Relaxed surfaces of MnSn2O6 (Pbcn)

Miller indices refer to the conventional cell with roughly a = 13.9 Å, b = 5.6 Å, c = 5.1 Å. A slab's termination, or an adsorbate's site, needn't be the most stable one. Unless it was free, the lattice is the bulk crystal's, which may come from another functional.

A (100) slab (8 Mn, 48 O and 16 Sn atoms), relaxed in r2SCAN+rVV10+U with the first 32 atoms held:
72
Lattice="5.0693 0 0 0 11.1848 0 0 0 27.8869" pbc="T T F"
O 0.292 2.227 11.471
O 2.827 3.366 11.471
O 0.292 7.819 11.471
O 2.827 8.958 11.471
O 2.827 0.569 11.679
O 0.292 5.023 11.679
O 2.827 6.162 11.679
O 0.292 10.615 11.679
Sn 1.169 0.957 12.794
Sn 3.704 4.635 12.794
Sn 1.169 6.55 12.794
Sn 3.704 10.228 12.794
O 4.53 0.695 13.872
O 1.996 4.898 13.872
O 4.53 6.287 13.872
O 1.996 10.49 13.872
O 2.182 2.238 14.015
O 4.716 3.354 14.015
O 2.182 7.83 14.015
O 4.716 8.947 14.015
Mn 3.802 1.991 15.012
Mn 1.267 3.601 15.012
Mn 3.802 7.584 15.012
Mn 1.267 9.194 15.012
O 0.353 2.238 16.01
O 2.888 3.354 16.01
O 0.353 7.83 16.01
O 2.888 8.947 16.01
O 3.073 0.695 16.153
O 0.539 4.898 16.153
O 3.073 6.287 16.153
O 0.539 10.49 16.153
O 2.871 0.454 7.157
O 0.336 5.137 7.157
O 2.871 6.047 7.157
O 0.336 10.73 7.157
Mn 1.388 0.613 8.167
Mn 3.922 4.979 8.167
Mn 1.388 6.206 8.167
Mn 3.922 10.571 8.167
O 4.761 0.611 9.191
O 2.036 2.11 9.208
O 4.571 3.483 9.208
O 2.226 4.982 9.192
O 4.761 6.204 9.191
O 2.036 7.702 9.208
O 4.571 9.075 9.208
O 2.226 10.574 9.192
Sn 3.689 1.877 10.355
Sn 1.154 3.715 10.354
Sn 3.689 7.47 10.355
Sn 1.154 9.307 10.354
Sn 1.348 0.92 17.226
Sn 3.883 4.673 17.226
Sn 1.348 6.512 17.226
Sn 3.883 10.265 17.226
O 4.772 0.581 18.398
O 2.237 5.01 18.396
O 4.772 6.174 18.398
O 2.237 10.603 18.396
O 2.304 2.152 18.486
O 4.84 3.439 18.485
O 2.304 7.744 18.486
O 4.84 9.031 18.485
Sn 3.972 2 19.653
Sn 1.437 3.592 19.654
Sn 3.972 7.593 19.653
Sn 1.437 9.185 19.654
O 0.512 2.17 20.741
O 3.047 3.424 20.74
O 0.512 7.762 20.741
O 3.047 9.017 20.74

A (100) slab (8 Mn, 48 O and 16 Sn atoms), relaxed in r2SCAN+rVV10+U:
72
Lattice="5.0693 0 0 0 11.1848 0 0 0 28.0293" pbc="T T F"
Mn 0.851 1.118 7.737
Mn 0.852 6.711 7.737
O 1.822 5.201 7.892
O 1.822 10.794 7.893
O 4.893 2.795 8.012
O 4.893 8.388 8.013
O 2.196 2.22 8.167
O 2.196 7.812 8.167
O 4.5 0.26 8.338
O 4.5 5.852 8.338
Sn 1.158 3.844 9.2
Sn 1.159 9.436 9.2
Sn 3.72 1.825 9.43
Sn 3.72 7.417 9.43
O 2.892 3.485 10.313
O 2.892 9.077 10.313
O 0.386 2.223 10.46
O 0.386 7.815 10.461
O 2.813 0.593 10.717
O 0.318 4.988 10.693
O 2.812 6.185 10.717
O 0.319 10.581 10.693
Sn 1.159 0.951 11.824
Sn 3.703 4.626 11.777
Sn 1.159 6.543 11.824
Sn 3.704 10.219 11.777
O 4.52 0.686 12.879
O 2.008 4.892 12.88
O 4.52 6.279 12.879
O 2.008 10.484 12.88
O 2.196 2.256 13
O 4.708 3.356 13.019
O 2.196 7.849 13
O 4.708 8.948 13.02
Mn 3.799 1.992 14.018
Mn 1.271 3.6 14.011
Mn 3.799 7.585 14.018
Mn 1.271 9.192 14.011
O 0.361 2.237 15.01
O 2.874 3.336 15.029
O 0.361 7.829 15.01
O 2.874 8.929 15.029
O 3.061 0.701 15.149
O 3.061 6.293 15.149
O 0.549 4.906 15.15
O 0.549 10.499 15.15
Sn 3.91 4.641 16.205
Sn 3.91 10.234 16.205
Sn 1.366 0.966 16.253
Sn 1.366 6.558 16.253
O 4.751 0.604 17.336
O 2.257 4.999 17.312
O 4.751 6.197 17.336
O 2.257 10.592 17.312
O 4.683 3.37 17.569
O 4.683 8.962 17.569
O 2.177 2.108 17.716
O 2.177 7.7 17.716
Sn 1.35 3.767 18.6
Sn 1.349 9.36 18.6
Sn 3.911 1.748 18.83
Sn 3.911 7.341 18.829
O 0.569 5.332 19.691
O 0.569 10.925 19.691
O 2.874 3.373 19.862
O 2.873 8.965 19.862
O 0.176 2.797 20.017
O 0.176 8.39 20.017
O 3.248 0.391 20.137
O 3.248 5.983 20.137
Mn 4.218 4.474 20.292
Mn 4.218 10.067 20.293

A (100) slab (16 Mn, 96 O and 32 Sn atoms), relaxed in r2SCAN+rVV10+U with the first 80 atoms held:
144
Lattice="5.0693 0 0 0 11.1848 0 0 0 41.6362" pbc="T T F"
O 4.53 0.695 13.872
O 1.996 4.898 13.872
O 4.53 6.287 13.872
O 1.996 10.49 13.872
O 2.182 2.238 14.015
O 4.716 3.354 14.015
O 2.182 7.83 14.015
O 4.716 8.947 14.015
Mn 3.802 1.991 15.012
Mn 1.267 3.601 15.012
Mn 3.802 7.584 15.012
Mn 1.267 9.194 15.012
O 0.353 2.238 16.01
O 2.888 3.354 16.01
O 0.353 7.83 16.01
O 2.888 8.947 16.01
O 3.073 0.695 16.153
O 0.539 4.898 16.153
O 3.073 6.287 16.153
O 0.539 10.49 16.153
Sn 1.366 0.957 17.231
Sn 3.9 4.635 17.231
Sn 1.366 6.55 17.231
Sn 3.9 10.228 17.231
O 4.777 0.569 18.346
O 2.242 5.023 18.346
O 4.777 6.162 18.346
O 2.242 10.615 18.346
O 2.242 2.227 18.554
O 4.777 3.366 18.554
O 2.242 7.819 18.554
O 4.777 8.958 18.554
Sn 3.9 1.839 19.669
Sn 1.366 3.753 19.669
Sn 3.9 7.431 19.669
Sn 1.366 9.346 19.669
O 0.539 2.102 20.747
O 3.073 3.491 20.747
O 0.539 7.694 20.747
O 3.073 9.083 20.747
O 2.888 0.558 20.889
O 0.353 5.034 20.889
O 2.888 6.151 20.889
O 0.353 10.627 20.889
Mn 1.267 0.805 21.887
Mn 3.802 4.787 21.887
Mn 1.267 6.397 21.887
Mn 3.802 10.38 21.887
O 4.716 0.558 22.885
O 2.182 5.034 22.885
O 4.716 6.151 22.885
O 2.182 10.627 22.885
O 1.996 2.102 23.027
O 4.53 3.491 23.027
O 1.996 7.694 23.027
O 4.53 9.083 23.027
Sn 3.704 1.839 24.105
Sn 1.169 3.753 24.105
Sn 3.704 7.431 24.105
Sn 1.169 9.346 24.105
O 0.292 2.227 25.22
O 2.827 3.366 25.22
O 0.292 7.819 25.22
O 2.827 8.958 25.22
O 2.827 0.569 25.428
O 0.292 5.023 25.428
O 2.827 6.162 25.428
O 0.292 10.615 25.428
Sn 1.169 0.957 26.544
Sn 3.704 4.635 26.544
Sn 1.169 6.55 26.544
Sn 3.704 10.228 26.544
O 4.53 0.695 27.622
O 1.996 4.898 27.622
O 4.53 6.287 27.622
O 1.996 10.49 27.622
O 2.182 2.238 27.764
O 4.716 3.354 27.764
O 2.182 7.83 27.764
O 4.716 8.947 27.764
O 2.863 0.454 7.16
O 0.328 5.137 7.16
O 2.863 6.046 7.16
O 0.328 10.73 7.16
Mn 1.379 0.612 8.17
Mn 3.914 4.98 8.17
Mn 1.379 6.204 8.17
Mn 3.914 10.573 8.17
O 4.754 0.611 9.195
O 2.034 2.113 9.205
O 4.568 3.48 9.206
O 2.219 4.982 9.196
O 4.754 6.203 9.195
O 2.034 7.705 9.205
O 4.568 9.072 9.206
O 2.219 10.574 9.196
Sn 3.686 1.889 10.353
Sn 1.151 3.703 10.353
Sn 3.686 7.482 10.353
Sn 1.151 9.295 10.353
O 0.291 2.204 11.47
O 2.826 3.388 11.47
O 0.291 7.797 11.47
O 2.826 8.98 11.47
O 2.834 0.594 11.682
O 0.299 4.998 11.682
O 2.834 6.187 11.682
O 0.299 10.591 11.682
Sn 1.172 0.944 12.796
Sn 3.706 4.648 12.796
Sn 1.172 6.537 12.796
Sn 3.706 10.241 12.796
Mn 3.806 1.996 28.762
Mn 1.271 3.597 28.762
Mn 3.806 7.588 28.762
Mn 1.271 9.189 28.762
O 0.356 2.225 29.756
O 2.89 3.368 29.756
O 0.356 7.817 29.756
O 2.89 8.96 29.756
O 3.068 0.688 29.891
O 0.534 4.905 29.891
O 3.068 6.28 29.891
O 0.534 10.497 29.891
Sn 1.351 0.915 30.974
Sn 3.886 4.677 30.975
Sn 1.351 6.507 30.974
Sn 3.886 10.27 30.975
O 4.774 0.581 32.146
O 2.239 5.011 32.145
O 4.774 6.173 32.146
O 2.239 10.603 32.145
O 2.308 2.152 32.23
O 4.844 3.439 32.229
O 2.308 7.745 32.23
O 4.844 9.031 32.229
Sn 3.974 2.002 33.399
Sn 1.439 3.59 33.399
Sn 3.974 7.594 33.399
Sn 1.439 9.183 33.399
O 0.515 2.169 34.487
O 3.05 3.425 34.486
O 0.515 7.761 34.487
O 3.05 9.017 34.486
